Relaxed structures: I4/mmm TiAl3(112) on Pnma Ni3B(011)

3 cells of TiAl3(112) on 2 of Ni3B(011), with [11-1] along [100]; the film is strained by +1.7% and −3.1% in the plane and +0.0% along its normal. The learned potential PET-MAD placed the film on the substrate, for up to three pairs of terminations. DFT then relaxed up to 6 Å on each side of the interface, with the rest of the substrate held and the rest of the film rigid, and the same atoms of each slab alone.

The interface (54 Al, 32 B, 96 Ni and 18 Ti atoms), relaxed in r2SCAN+rVV10:
200
Lattice="5.1392 0 0 0 15.6841 0 0 0 40.32" pbc="T T F"
Ni 0.06 1.818 7.003
Ni 2.51 5.739 7.006
Ni 0.06 9.66 7.003
Ni 2.51 13.581 7.006
Ni 3.364 3.43 7.159
Ni 4.344 7.35 7.158
Ni 3.364 11.272 7.159
Ni 4.344 15.192 7.158
B 1.933 2.106 7.454
B 0.634 6.026 7.453
B 1.933 9.948 7.454
B 0.634 13.868 7.453
Ni 1.576 0.014 7.698
Ni 0.992 3.935 7.7
Ni 1.576 7.856 7.698
Ni 0.992 11.777 7.7
Ni 3.422 1.348 8.485
Ni 4.287 5.27 8.488
Ni 3.422 9.19 8.485
Ni 4.287 13.112 8.488
B 4.552 3.098 8.72
B 3.156 7.019 8.72
B 4.552 10.94 8.72
B 3.156 14.862 8.72
Ni 0.94 1.857 9.2
Ni 1.629 5.777 9.2
Ni 0.94 9.699 9.2
Ni 1.629 13.619 9.2
Ni 2.731 3.563 9.529
Ni 4.976 7.485 9.529
Ni 2.731 11.405 9.529
Ni 4.976 15.327 9.529
Ni 2.42 0.165 10.362
Ni 0.149 4.085 10.362
Ni 2.42 8.007 10.362
Ni 0.149 11.927 10.362
Ni 4.192 1.901 10.71
Ni 3.516 5.822 10.711
Ni 4.192 9.743 10.71
Ni 3.516 13.664 10.711
B 0.603 0.659 11.057
B 1.965 4.581 11.058
B 0.603 8.501 11.057
B 1.965 12.423 11.058
Ni 1.645 2.355 11.412
Ni 0.923 6.277 11.412
Ni 1.645 10.198 11.412
Ni 0.923 14.119 11.412
Ni 3.496 3.772 12.071
Ni 4.213 7.693 12.071
Ni 3.496 11.614 12.071
Ni 4.213 15.535 12.071
B 3.174 1.555 12.416
B 4.535 5.476 12.416
B 3.174 9.397 12.416
B 4.535 13.318 12.416
Ni 1.643 0.306 12.759
Ni 0.927 4.227 12.759
Ni 1.643 8.148 12.759
Ni 0.927 12.069 12.759
Ni 5.001 2.014 13.109
Ni 2.708 5.935 13.109
Ni 5.001 9.856 13.109
Ni 2.708 13.777 13.109
Ni 2.431 2.584 13.972
Ni 0.138 6.505 13.972
Ni 2.431 10.426 13.972
Ni 0.138 14.347 13.972
Ni 3.496 0.371 14.321
Ni 4.213 4.292 14.321
Ni 3.496 8.213 14.321
Ni 4.213 12.134 14.321
B 0.605 3.043 14.665
B 1.965 6.964 14.665
B 0.605 10.885 14.665
B 1.965 14.806 14.665
Ni 0.927 0.827 15.01
Ni 1.643 4.748 15.01
Ni 0.927 8.669 15.01
Ni 1.643 12.59 15.01
Ni 4.224 2.242 15.686
Ni 3.503 6.173 15.67
Ni 4.225 10.082 15.679
Ni 3.49 14.014 15.673
B 3.175 3.937 16.017
B 3.165 11.782 16.026
B 4.535 0.05 16.053
B 4.542 7.885 16.053
Ni 1.611 2.69 16.349
Ni 0.95 6.626 16.382
Ni 1.616 10.538 16.364
Ni 0.927 14.457 16.363
Ni 2.696 0.513 16.707
Ni 5.008 4.425 16.74
Ni 2.717 8.368 16.711
Ni 4.992 12.258 16.705
Ni 2.464 4.979 17.569
Ni 2.445 12.814 17.607
Ni 0.106 1.081 17.681
Ni 0.145 8.889 17.66
Ni 3.431 2.749 17.89
Ni 4.233 6.689 17.895
Ni 3.476 10.58 17.887
Ni 4.207 14.535 17.892
B 1.986 1.453 18.339
B 0.654 5.457 18.317
B 0.577 13.253 18.27
B 2.015 9.311 18.39
Ni 0.998 3.244 18.6
Ni 1.845 7.174 18.582
Ni 0.884 11.071 18.578
Ni 1.719 15.012 18.562
B 4.568 2.366 19.386
Ni 4.31 4.555 19.43
B 4.526 10.271 19.513
Ni 4.222 12.418 19.509
Ni 3.469 0.627 19.643
B 3.203 14.169 19.559
B 3.324 6.371 19.652
Ni 3.516 8.502 19.713
Ni 1.874 5.113 19.978
Ni 1.691 12.941 19.974
Ni 0.855 1.181 20.076
Ni 0.07 6.747 20.053
Ni 0.866 8.987 20.067
Ni 2.638 10.703 20.144
Ni 5.113 14.614 20.073
Ni 2.76 2.852 20.233
Al 4.84 2.864 21.596
Al 2.087 14.699 21.583
Al 2.037 6.84 21.657
Ti 4.73 10.676 21.822
Ti 4.528 5.427 21.908
Al 4.694 8.08 21.943
Al 4.821 13.255 21.892
Ti 4.608 0.247 22.024
Al 2.194 9.406 22.025
Al 2.142 1.517 22.07
Al 2.038 4.2 22.113
Al 2.264 12.042 22.06
Al 0.656 6.747 24.144
Al 0.643 1.552 24.241
Ti 3.25 2.845 24.17
Al 0.604 4.148 24.234
Al 3.211 5.456 24.236
Ti 3.212 8.058 24.171
Al 0.67 9.379 24.216
Al 3.305 10.695 24.234
Al 0.695 11.992 24.205
Ti 3.27 13.333 24.181
Al 0.695 14.625 24.164
Al 3.211 0.242 24.255
Ti 1.781 0.235 26.491
Al 4.35 1.545 26.491
Al 1.781 2.849 26.491
Al 4.352 4.153 26.491
Ti 1.781 5.463 26.491
Al 4.35 6.773 26.491
Al 1.781 8.077 26.491
Al 4.352 9.381 26.491
Ti 1.781 10.691 26.491
Al 4.35 12.001 26.491
Al 1.781 13.305 26.491
Al 4.352 14.609 26.491
Al 0.317 0.234 28.774
Al 2.888 1.539 28.774
Ti 0.317 2.849 28.774
Al 2.886 4.159 28.773
Al 0.317 5.463 28.774
Al 2.888 6.767 28.774
Ti 0.317 8.077 28.774
Al 2.886 9.387 28.773
Al 0.317 10.691 28.774
Al 2.888 11.995 28.774
Ti 0.317 13.305 28.774
Al 2.886 14.615 28.773
Al 4.029 2.849 31.018
Al 4.029 8.077 31.018
Al 4.029 13.305 31.018
Ti 3.98 0.236 31.091
Al 1.421 1.545 31.052
Al 1.424 4.153 31.05
Ti 3.98 5.464 31.091
Al 1.421 6.773 31.052
Al 1.424 9.381 31.05
Ti 3.98 10.692 31.091
Al 1.421 12.001 31.052
Al 1.424 14.609 31.05
Al 5.078 1.575 33.334
Ti 2.578 2.852 33.254
Al 5.078 4.13 33.332
Al 5.078 6.803 33.334
Ti 2.578 8.081 33.254
Al 5.078 9.358 33.332
Al 5.078 12.031 33.334
Ti 2.578 13.308 33.254
Al 5.078 14.586 33.332
Al 2.354 0.239 33.369
Al 2.354 5.467 33.369
Al 2.354 10.695 33.369

The strained slab of I4/mmm TiAl3(112) alone (54 Al and 18 Ti atoms), relaxed in r2SCAN+rVV10:
72
Lattice="5.1392 0 0 0 15.6841 0 0 0 25.6" pbc="T T F"
Al 4.852 2.869 6.972
Al 4.852 8.097 6.972
Al 4.852 13.325 6.972
Al 2.148 1.526 7.076
Al 2.148 4.211 7.076
Al 2.148 6.754 7.076
Al 2.148 9.439 7.076
Al 2.148 11.982 7.076
Al 2.148 14.667 7.076
Ti 4.669 0.255 7.195
Ti 4.669 5.483 7.195
Ti 4.669 10.711 7.195
Ti 3.275 2.869 9.318
Ti 3.275 8.097 9.318
Ti 3.275 13.325 9.318
Al 3.225 0.255 9.41
Al 0.682 1.558 9.372
Al 0.683 4.18 9.372
Al 3.225 5.483 9.41
Al 0.682 6.786 9.372
Al 0.683 9.408 9.372
Al 3.225 10.711 9.41
Al 0.682 12.014 9.372
Al 0.683 14.636 9.372
Ti 1.807 0.255 11.663
Al 4.376 1.564 11.662
Al 1.807 2.868 11.663
Al 4.378 4.173 11.663
Ti 1.807 5.483 11.663
Al 4.376 6.793 11.662
Al 1.807 8.096 11.663
Al 4.378 9.401 11.663
Ti 1.807 10.711 11.663
Al 4.376 12.021 11.662
Al 1.807 13.324 11.663
Al 4.378 14.629 11.663
Al 0.343 0.254 13.945
Al 2.913 1.559 13.945
Ti 0.343 2.869 13.945
Al 2.912 4.178 13.945
Al 0.343 5.482 13.945
Al 2.913 6.787 13.945
Ti 0.343 8.097 13.945
Al 2.912 9.406 13.945
Al 0.343 10.71 13.945
Al 2.913 12.015 13.945
Ti 0.343 13.325 13.945
Al 2.912 14.634 13.945
Al 1.447 1.565 16.223
Al 4.055 2.869 16.19
Al 1.45 4.173 16.222
Al 1.447 6.793 16.223
Al 4.055 8.097 16.19
Al 1.45 9.401 16.222
Al 1.447 12.021 16.223
Al 4.055 13.325 16.19
Al 1.45 14.629 16.222
Ti 4.006 0.256 16.263
Ti 4.006 5.484 16.263
Ti 4.006 10.712 16.263
Ti 2.604 2.872 18.425
Ti 2.604 8.1 18.425
Ti 2.604 13.328 18.425
Al 2.38 0.259 18.541
Al 5.104 1.594 18.506
Al 5.104 4.15 18.504
Al 2.38 5.487 18.541
Al 5.104 6.822 18.506
Al 5.104 9.378 18.504
Al 2.38 10.715 18.541
Al 5.104 12.05 18.506
Al 5.104 14.606 18.504

The interface (54 Al, 32 B, 96 Ni and 18 Ti atoms), relaxed in r2SCAN+rVV10:
200
Lattice="5.1392 0 0 0 15.6841 0 0 0 40.32" pbc="T T F"
Ni 2.95 1.232 6.721
Ni 4.756 5.153 6.721
Ni 2.95 9.074 6.721
Ni 4.756 12.995 6.721
Ni 0.046 1.795 7.519
Ni 2.524 5.716 7.521
Ni 0.046 9.637 7.519
Ni 2.524 13.558 7.521
Ni 3.412 3.44 7.729
Ni 4.296 7.361 7.729
Ni 3.412 11.282 7.729
Ni 4.296 15.203 7.729
B 1.911 2.138 8.037
B 0.657 6.058 8.036
B 1.911 9.979 8.037
B 0.657 13.9 8.036
Ni 0.986 3.907 8.306
Ni 1.581 7.828 8.307
Ni 0.986 11.749 8.306
Ni 1.581 15.671 8.307
Ni 3.449 1.364 9.112
Ni 4.26 5.285 9.113
Ni 3.449 9.206 9.112
Ni 4.26 13.127 9.113
B 4.549 3.099 9.355
B 3.159 7.02 9.355
B 4.549 10.941 9.355
B 3.159 14.862 9.355
Ni 0.938 1.856 9.783
Ni 1.631 5.777 9.782
Ni 0.938 9.698 9.783
Ni 1.631 13.618 9.782
Ni 2.724 3.563 10.13
Ni 4.985 7.485 10.13
Ni 2.724 11.406 10.13
Ni 4.985 15.327 10.13
Ni 2.417 0.175 10.969
Ni 0.152 4.096 10.969
Ni 2.417 8.017 10.969
Ni 0.152 11.938 10.969
Ni 4.199 1.902 11.319
Ni 3.509 5.823 11.319
Ni 4.199 9.744 11.319
Ni 3.509 13.665 11.319
B 0.603 0.661 11.666
B 1.966 4.582 11.667
B 0.603 8.503 11.666
B 1.966 12.424 11.667
Ni 1.643 2.359 12.008
Ni 0.927 6.28 12.008
Ni 1.643 10.201 12.008
Ni 0.927 14.122 12.008
Ni 3.496 3.772 12.679
Ni 4.213 7.693 12.679
Ni 3.496 11.614 12.679
Ni 4.213 15.535 12.679
B 3.174 1.555 13.024
B 4.535 5.476 13.024
B 3.174 9.397 13.024
B 4.535 13.318 13.024
Ni 1.643 0.306 13.367
Ni 0.927 4.227 13.367
Ni 1.643 8.148 13.367
Ni 0.927 12.069 13.367
Ni 5.001 2.014 13.717
Ni 2.708 5.935 13.717
Ni 5.001 9.856 13.717
Ni 2.708 13.777 13.717
Ni 2.431 2.584 14.579
Ni 0.138 6.505 14.579
Ni 2.431 10.426 14.579
Ni 0.138 14.347 14.579
Ni 3.496 0.371 14.929
Ni 4.213 4.292 14.929
Ni 3.496 8.213 14.929
Ni 4.213 12.134 14.929
B 0.605 3.043 15.272
B 1.965 6.964 15.272
B 0.605 10.885 15.272
B 1.965 14.806 15.272
Ni 0.925 0.824 15.618
Ni 1.656 4.736 15.605
Ni 0.917 8.675 15.609
Ni 1.641 12.6 15.619
Ni 4.211 2.232 16.309
Ni 3.502 6.163 16.289
Ni 4.202 10.099 16.303
Ni 3.504 14.013 16.317
B 3.177 3.941 16.63
B 4.533 7.874 16.625
B 3.176 11.814 16.642
B 4.529 0.045 16.654
Ni 0.887 6.589 16.93
Ni 1.683 2.679 16.983
Ni 1.678 10.542 16.969
Ni 0.888 14.462 16.994
Ni 2.7 0.46 17.326
Ni 5.004 4.372 17.28
Ni 2.704 8.321 17.266
Ni 4.999 12.235 17.325
Ni 0.14 1.068 18.209
Ni 2.463 4.998 18.171
Ni 0.102 8.93 18.172
Ni 2.425 12.838 18.185
Ni 3.52 2.801 18.644
Ni 4.236 6.741 18.572
Ni 3.491 10.628 18.65
Ni 4.194 14.574 18.662
B 2.002 1.535 18.818
B 0.581 5.428 18.755
B 1.979 9.359 18.767
B 0.556 13.313 18.832
Ni 1.661 7.176 19.092
Ni 0.901 3.271 19.206
Ni 0.888 11.048 19.2
Ni 1.664 14.998 19.261
Ni 3.57 0.775 20.105
Ni 4.166 4.76 20.092
Ni 3.53 8.556 20.139
Ni 4.143 12.547 20.069
B 3.087 6.48 20.165
B 4.628 2.566 20.342
B 4.596 10.367 20.337
B 3.142 14.347 20.432
Ni 0.996 1.196 20.529
Ni 1.592 5.172 20.474
Ni 0.943 8.922 20.47
Ni 1.601 12.901 20.486
Al 2.584 2.923 21.112
Al 2.548 10.667 21.172
Al 5.074 6.771 21.308
Ti 5.124 14.558 21.711
Al 0.144 11.836 22.075
Al 2.479 0.197 22.178
Ti 0.121 4.035 22.163
Al 2.403 8.006 22.214
Al 4.818 1.468 22.318
Al 2.82 13.152 22.347
Al 2.824 5.311 22.362
Ti 4.889 9.267 22.403
Al 1.185 2.752 24.423
Ti 3.718 6.701 24.418
Al 1.173 10.587 24.385
Al 3.802 14.525 24.441
Al 1.148 0.147 24.48
Al 3.792 4.061 24.517
Al 1.16 5.38 24.488
Al 1.085 7.984 24.523
Ti 3.761 11.886 24.48
Al 1.188 13.195 24.497
Ti 3.655 1.447 24.567
Al 3.624 9.287 24.592
Al 4.835 0.141 26.777
Al 2.266 1.445 26.778
Al 4.837 2.75 26.778
Ti 2.266 4.06 26.777
Al 4.835 5.369 26.777
Al 2.266 6.673 26.778
Al 4.837 7.978 26.778
Ti 2.266 9.288 26.777
Al 4.835 10.597 26.777
Al 2.266 11.901 26.778
Al 4.837 13.206 26.778
Ti 2.266 14.516 26.777
Al 3.372 0.136 29.06
Ti 0.802 1.446 29.06
Al 3.371 2.755 29.059
Al 0.802 4.059 29.06
Al 3.372 5.364 29.06
Ti 0.802 6.674 29.06
Al 3.371 7.983 29.059
Al 0.802 9.287 29.06
Al 3.372 10.592 29.06
Ti 0.802 11.902 29.06
Al 3.371 13.211 29.059
Al 0.802 14.515 29.06
Al 1.906 0.142 31.338
Al 4.514 1.446 31.305
Al 1.909 2.75 31.337
Al 1.906 5.37 31.338
Al 4.514 6.674 31.305
Al 1.909 7.978 31.337
Al 1.906 10.598 31.338
Al 4.514 11.902 31.305
Al 1.909 13.206 31.337
Ti 4.465 4.061 31.378
Ti 4.465 9.289 31.378
Ti 4.465 14.517 31.378
Ti 3.063 1.449 33.54
Ti 3.063 6.677 33.54
Ti 3.063 11.905 33.54
Al 0.423 0.171 33.621
Al 0.423 2.727 33.618
Al 0.423 5.399 33.621
Al 0.423 7.955 33.618
Al 0.423 10.627 33.621
Al 0.423 13.183 33.618
Al 2.839 4.064 33.656
Al 2.839 9.292 33.656
Al 2.839 14.52 33.656

The interface (54 Al, 32 B, 96 Ni and 18 Ti atoms), relaxed in r2SCAN+rVV10:
200
Lattice="5.1392 0 0 0 15.6841 0 0 0 40.96" pbc="T T F"
Ni 4.803 5.202 6.808
Ni 4.803 13.044 6.808
Ni 2.494 5.689 7.608
Ni 2.494 13.531 7.608
Ni 3.445 3.45 7.82
Ni 4.256 7.34 7.828
Ni 3.445 11.291 7.82
Ni 4.256 15.182 7.828
B 0.658 6.144 8.141
B 0.658 13.986 8.141
B 2.06 2.158 8.315
Ni 0.969 3.806 8.317
B 2.06 10 8.315
Ni 0.969 11.648 8.317
Ni 1.668 0.059 8.443
Ni 1.668 7.901 8.443
Ni 3.605 1.358 9.132
Ni 3.605 9.2 9.132
Ni 4.292 5.262 9.181
Ni 4.292 13.104 9.181
B 3.165 7.003 9.441
B 3.165 14.846 9.441
B 4.546 3.146 9.463
B 4.546 10.988 9.463
Ni 0.863 1.846 9.801
Ni 1.633 5.74 9.845
Ni 0.863 9.688 9.801
Ni 1.633 13.582 9.845
Ni 2.694 3.507 10.164
Ni 5.01 7.461 10.181
Ni 2.694 11.349 10.164
Ni 5.01 15.303 10.181
Ni 2.432 0.199 11.019
Ni 2.432 8.041 11.019
Ni 0.145 4.104 11.062
Ni 0.145 11.946 11.062
Ni 4.208 1.908 11.402
Ni 3.502 5.827 11.377
Ni 4.208 9.75 11.402
Ni 3.502 13.669 11.377
B 0.608 0.647 11.72
B 1.971 4.565 11.713
B 0.608 8.489 11.72
B 1.971 12.407 11.713
Ni 1.637 2.352 12.07
Ni 0.933 6.278 12.075
Ni 1.637 10.194 12.07
Ni 0.933 14.12 12.075
Ni 3.496 3.772 12.74
Ni 4.213 7.693 12.74
Ni 3.496 11.614 12.74
Ni 4.213 15.535 12.74
B 3.174 1.555 13.085
B 4.535 5.476 13.085
B 3.174 9.397 13.085
B 4.535 13.318 13.085
Ni 1.643 0.306 13.428
Ni 0.927 4.227 13.428
Ni 1.643 8.148 13.428
Ni 0.927 12.069 13.428
Ni 5.001 2.014 13.778
Ni 2.708 5.935 13.778
Ni 5.001 9.856 13.778
Ni 2.708 13.777 13.778
Ni 2.431 2.584 14.64
Ni 0.138 6.505 14.64
Ni 2.431 10.426 14.64
Ni 0.138 14.347 14.64
Ni 3.496 0.371 14.99
Ni 4.213 4.292 14.99
Ni 3.496 8.213 14.99
Ni 4.213 12.134 14.99
B 0.605 3.043 15.333
B 1.965 6.964 15.333
B 0.605 10.885 15.333
B 1.965 14.806 15.333
Ni 0.927 0.827 15.678
Ni 1.643 4.748 15.678
Ni 0.927 8.669 15.678
Ni 1.643 12.59 15.678
Ni 3.506 14.02 16.348
Ni 4.212 2.244 16.355
Ni 3.502 6.173 16.372
Ni 4.217 10.075 16.358
B 4.539 0.044 16.71
B 3.174 3.962 16.709
B 4.533 7.888 16.722
B 3.17 11.767 16.67
Ni 1.646 2.697 17.029
Ni 0.913 6.608 17.036
Ni 1.646 10.508 16.99
Ni 0.928 14.465 17.034
Ni 2.709 0.48 17.392
Ni 5.009 4.399 17.38
Ni 2.695 8.312 17.401
Ni 4.987 12.26 17.367
Ni 2.46 12.828 18.206
Ni 0.134 1.078 18.282
Ni 2.478 5.018 18.292
Ni 0.091 8.931 18.314
Ni 3.469 2.783 18.607
Ni 3.419 10.588 18.6
Ni 4.258 14.542 18.636
Ni 4.265 6.738 18.673
B 1.976 1.506 18.93
B 0.623 5.411 18.921
B 0.654 13.268 18.921
B 1.958 9.28 18.984
Ni 0.946 11.074 19.149
Ni 0.965 3.24 19.274
Ni 1.621 7.156 19.299
Ni 1.684 14.972 19.296
Ni 3.514 0.668 20.023
Ni 4.256 4.696 20.041
Ni 4.213 12.551 19.976
B 4.534 10.148 20.103
B 4.574 2.334 20.166
B 3.171 6.349 20.241
Ni 3.416 8.442 20.302
B 3.31 14.38 20.408
Ni 1.858 12.988 20.607
Ni 0.942 1.091 20.658
Ni 1.699 5.109 20.68
Ni 0.843 8.952 20.696
Ni 2.792 2.852 21.022
Ni 2.785 10.725 21.009
Ni 0.444 11.249 21.382
Ni 0.273 3.254 21.663
Al 1.732 7.09 22.021
Al 1.662 14.906 22.077
Al 4.367 13.488 22.246
Ti 4.216 0.573 22.457
Ti 4.232 5.601 22.453
Al 4.322 8.285 22.529
Al 1.588 1.708 22.874
Al 1.645 9.639 22.863
Al 1.777 12.347 22.933
Al 1.655 4.597 22.957
Ti 4.193 10.905 23
Al 3.766 3.098 23.143
Al 2.967 7.045 24.726
Al 2.957 14.836 24.7
Ti 0.431 13.57 24.947
Al 0.379 0.481 24.997
Ti 0.495 3.123 25.018
Al 0.368 5.761 25.024
Ti 0.462 8.364 24.987
Al 3 1.74 25.145
Al 3.045 9.619 25.11
Al 0.518 10.966 25.132
Al 3.071 12.268 25.136
Al 3.033 4.461 25.158
Ti 1.918 0.5 27.317
Al 4.488 1.81 27.316
Al 1.918 3.113 27.317
Al 4.487 4.418 27.317
Ti 1.918 5.728 27.317
Al 4.488 7.038 27.316
Al 1.918 8.341 27.317
Al 4.487 9.646 27.317
Ti 1.918 10.956 27.317
Al 4.488 12.266 27.316
Al 1.918 13.57 27.317
Al 4.487 14.874 27.317
Al 3.383 0.499 29.599
Al 0.812 1.804 29.599
Ti 3.382 3.114 29.599
Al 0.813 4.424 29.599
Al 3.383 5.728 29.599
Al 0.812 7.032 29.599
Ti 3.382 8.342 29.599
Al 0.813 9.652 29.599
Al 3.383 10.956 29.599
Al 0.812 12.26 29.599
Ti 3.382 13.57 29.599
Al 0.813 14.88 29.599
Al 4.809 3.114 31.844
Al 4.809 8.342 31.844
Al 4.809 13.57 31.844
Ti 4.858 0.501 31.917
Al 2.278 1.81 31.877
Al 2.276 4.418 31.876
Ti 4.858 5.729 31.917
Al 2.278 7.038 31.877
Al 2.276 9.646 31.876
Ti 4.858 10.957 31.917
Al 2.278 12.266 31.877
Al 2.276 14.874 31.876
Ti 1.121 3.117 34.079
Ti 1.121 8.345 34.079
Ti 1.121 13.573 34.079
Al 1.345 0.504 34.195
Al 3.761 1.839 34.16
Al 3.761 4.395 34.158
Al 1.345 5.732 34.195
Al 3.761 7.068 34.16
Al 3.761 9.623 34.158
Al 1.345 10.96 34.195
Al 3.761 12.296 34.16
Al 3.761 14.851 34.158
